Relaxed surfaces of Zr9N14Hf4 (P-3m1)

Miller indices refer to the conventional cell with roughly a = 3.2 Å, c = 35.1 Å. A slab's termination, or an adsorbate's site, needn't be the most stable one. Unless it was free, the lattice is the bulk crystal's, which may come from another functional.

A (0001) slab (4 Hf, 14 N and 9 Zr atoms), relaxed in r2SCAN:
27
Lattice="3.2554 0 0 -1.6277 2.8193 0 0 0 48.7264" pbc="T T F"
N 1.628 0.94 7.423
Hf 0 1.88 8.15
N 0 0 9.805
Zr 1.628 0.94 11.003
N 0 1.88 12.346
Zr 0 0 13.676
N 1.628 0.94 14.96
Zr 0 1.88 16.353
N 1.628 0.94 17.798
Hf 0 0 19.019
N 0 1.88 20.242
Zr 1.628 0.94 21.692
N 0 1.88 23.099
Zr 0 0 24.363
N 1.628 0.94 25.628
Zr 0 1.88 27.035
N 1.628 0.94 28.484
Hf 0 0 29.707
N 0 1.88 30.928
Zr 1.628 0.94 32.374
N 0 1.88 33.766
Zr 0 0 35.051
N 1.628 0.94 36.38
Zr 0 1.88 37.724
N 0 0 38.921
Hf 1.628 0.94 40.576
N 0 1.88 41.303

A (10-11) slab (16 Hf, 56 N and 36 Zr atoms), relaxed in r2SCAN with the first 46 atoms held:
108
Lattice="3.2554 0 0 1.6277 35.6284 0 0 0 28.4464" pbc="T T F"
N 3.255 0.666 11.981
Zr 1.628 12.8 12.002
Zr 3.255 24.304 11.972
N 3.255 3.514 12.207
N 1.628 16.29 12.279
Hf 3.255 29.632 12.395
Zr 3.255 7.391 12.515
Hf 1.628 18.703 12.47
N 3.255 11.384 12.832
N 1.628 22.906 12.804
Zr 3.255 34.959 12.818
Zr 1.628 26.899 13.121
Hf 1.628 4.658 13.241
Hf 3.255 15.587 13.166
N 3.255 18 13.357
N 1.628 30.776 13.429
Zr 3.255 21.49 13.634
Zr 1.628 9.986 13.664
N 1.628 33.624 13.655
N 3.255 25.434 13.947
Zr 3.255 1.92 13.966
N 1.628 13.844 13.97
N 3.255 28.265 14.172
N 3.255 5.802 14.274
N 3.255 8.632 14.499
N 1.628 20.222 14.476
Zr 3.255 32.147 14.48
N 1.628 0.443 14.792
Zr 3.255 12.576 14.812
Zr 1.628 24.081 14.783
N 1.628 3.291 15.018
N 3.255 16.067 15.089
Hf 1.628 29.409 15.206
Zr 1.628 7.168 15.326
Hf 3.255 18.479 15.281
N 1.628 11.161 15.642
N 3.255 22.683 15.614
Zr 1.628 34.736 15.628
Zr 3.255 26.676 15.931
Hf 1.628 15.364 15.976
Hf 3.255 4.435 16.051
N 1.628 17.777 16.168
N 3.255 30.553 16.239
Zr 1.628 21.267 16.445
Zr 3.255 9.763 16.474
N 3.255 33.401 16.465
Zr 1.628 27.301 7.812
N 3.255 25.869 8.358
Zr 3.255 2.352 8.648
N 3.255 28.707 8.632
N 1.628 14.325 8.757
N 1.628 20.28 9.104
N 1.628 0.895 9.219
Zr 3.255 13.215 9.282
Zr 1.628 24.567 9.254
N 1.628 3.746 9.472
Hf 3.255 19.231 9.624
Hf 1.628 29.763 9.71
N 3.255 17.159 9.804
N 3.255 23.158 9.99
N 1.628 11.578 10.117
Zr 1.628 35.248 10.108
Hf 1.628 15.911 10.201
Zr 3.255 27.093 10.382
Hf 3.255 4.797 10.549
N 3.255 30.971 10.647
Zr 1.628 21.736 10.684
N 3.255 33.868 10.868
Zr 3.255 10.278 10.987
N 1.628 25.634 11.133
Zr 1.628 2.136 11.222
N 3.255 14.12 11.178
N 1.628 28.485 11.37
N 1.628 5.99 11.501
N 3.255 20.251 11.555
Zr 1.628 32.382 11.629
N 1.628 8.881 11.701
N 1.628 25.185 16.746
Zr 1.628 1.685 16.817
N 3.255 13.816 16.891
N 1.628 28.077 16.945
N 1.628 5.582 17.076
Zr 1.628 31.931 17.224
N 1.628 8.432 17.313
N 3.255 19.947 17.268
Zr 3.255 23.789 17.46
N 3.255 0.198 17.578
N 3.255 3.096 17.8
Zr 1.628 12.331 17.762
Hf 3.255 29.27 17.897
Zr 3.255 6.973 18.064
Hf 1.628 18.155 18.246
N 1.628 22.489 18.329
Zr 3.255 34.447 18.338
N 3.255 10.908 18.456
N 3.255 16.908 18.643
Hf 1.628 4.303 18.736
Hf 3.255 14.836 18.823
N 1.628 30.321 18.974
Zr 1.628 9.5 19.193
Zr 3.255 20.852 19.165
N 1.628 33.172 19.228
N 1.628 13.787 19.342
N 1.628 19.742 19.689
N 3.255 5.36 19.814
Zr 3.255 31.715 19.799
N 3.255 8.197 20.088
Zr 1.628 6.766 20.634

A (10-13) slab (16 Hf, 56 N and 36 Zr atoms), relaxed in r2SCAN with the first 68 atoms held:
108
Lattice="3.2554 0 0 1.6277 36.5098 0 0 0 30.5961" pbc="T T F"
N 1.628 12.204 11.814
N 3.255 16.404 11.849
N 3.255 32.449 11.805
N 1.628 21.337 12.057
Hf 3.255 2.586 12.422
Zr 1.628 30.863 12.394
Zr 3.255 10.821 12.451
Zr 3.255 19.81 12.66
Hf 3.255 28.045 12.689
Zr 3.255 36.279 12.717
Zr 1.628 25.234 12.985
N 1.628 9.295 13.054
N 3.255 14.227 13.262
N 1.628 18.428 13.297
N 1.628 34.692 13.306
N 1.628 3.557 13.619
N 3.255 23.659 13.576
Zr 3.255 7.786 13.66
Hf 3.255 16.582 13.823
N 1.628 29.017 13.886
Zr 3.255 33.244 13.927
N 3.255 0.962 13.967
Hf 1.628 13.397 14.031
Zr 1.628 22.193 14.193
N 3.255 26.421 14.234
N 1.628 6.32 14.277
N 1.628 31.796 14.548
N 3.255 11.551 14.557
N 1.628 15.751 14.591
N 3.255 20.684 14.8
Zr 3.255 4.745 14.868
Zr 3.255 30.209 15.136
Hf 1.628 1.933 15.165
Zr 1.628 10.168 15.194
Zr 1.628 19.157 15.402
Hf 1.628 27.392 15.431
Zr 1.628 35.626 15.46
Zr 3.255 24.581 15.728
N 3.255 8.642 15.796
N 1.628 13.574 16.005
N 3.255 17.775 16.039
N 3.255 34.039 16.048
N 1.628 23.006 16.319
N 3.255 2.904 16.362
Zr 1.628 7.133 16.403
Hf 1.628 15.929 16.566
N 3.255 28.364 16.629
N 1.628 0.309 16.71
Zr 1.628 32.591 16.669
Hf 3.255 12.744 16.773
Zr 3.255 21.54 16.936
N 3.255 5.666 17.02
N 1.628 25.768 16.977
N 1.628 10.898 17.3
N 3.255 15.098 17.334
N 3.255 31.143 17.291
N 1.628 20.031 17.542
Zr 1.628 4.092 17.611
Hf 3.255 1.28 17.907
Zr 3.255 9.515 17.936
Zr 1.628 29.556 17.879
Zr 3.255 18.504 18.145
Hf 3.255 26.739 18.174
Zr 3.255 34.973 18.203
N 1.628 7.989 18.539
N 3.255 12.921 18.747
N 1.628 17.122 18.782
N 1.628 33.386 18.791
Zr 1.628 26.38 7.826
N 3.255 24.875 8.166
N 3.255 27.668 8.834
Zr 1.628 23.449 8.861
N 3.255 21.908 9.311
Zr 1.628 20.464 10.033
Hf 1.628 28.56 10.054
Zr 3.255 0.373 10.234
N 1.628 15.119 10.206
Zr 3.255 25.818 10.327
N 3.255 18.942 10.445
N 3.255 35.344 10.585
Hf 1.628 17.108 10.866
N 1.628 24.263 10.861
N 1.628 1.651 11.24
Hf 3.255 14.301 11.186
N 3.255 29.617 11.17
Zr 1.628 33.937 11.292
Zr 3.255 22.771 11.489
N 1.628 27.059 11.504
N 1.628 2.267 19.092
Zr 3.255 6.555 19.107
Zr 3.255 31.898 19.304
Hf 3.255 15.025 19.41
N 1.628 27.674 19.356
N 1.628 36.219 19.426
N 1.628 5.063 19.735
Hf 1.628 12.218 19.73
N 1.628 30.492 20.011
N 3.255 10.383 20.151
Zr 3.255 3.508 20.27
N 1.628 14.207 20.39
Zr 3.255 28.953 20.363
Hf 1.628 0.766 20.542
Zr 1.628 8.862 20.563
N 3.255 7.418 21.285
Zr 1.628 5.876 21.736
N 3.255 1.657 21.762
N 3.255 4.45 22.43
Zr 1.628 2.945 22.771
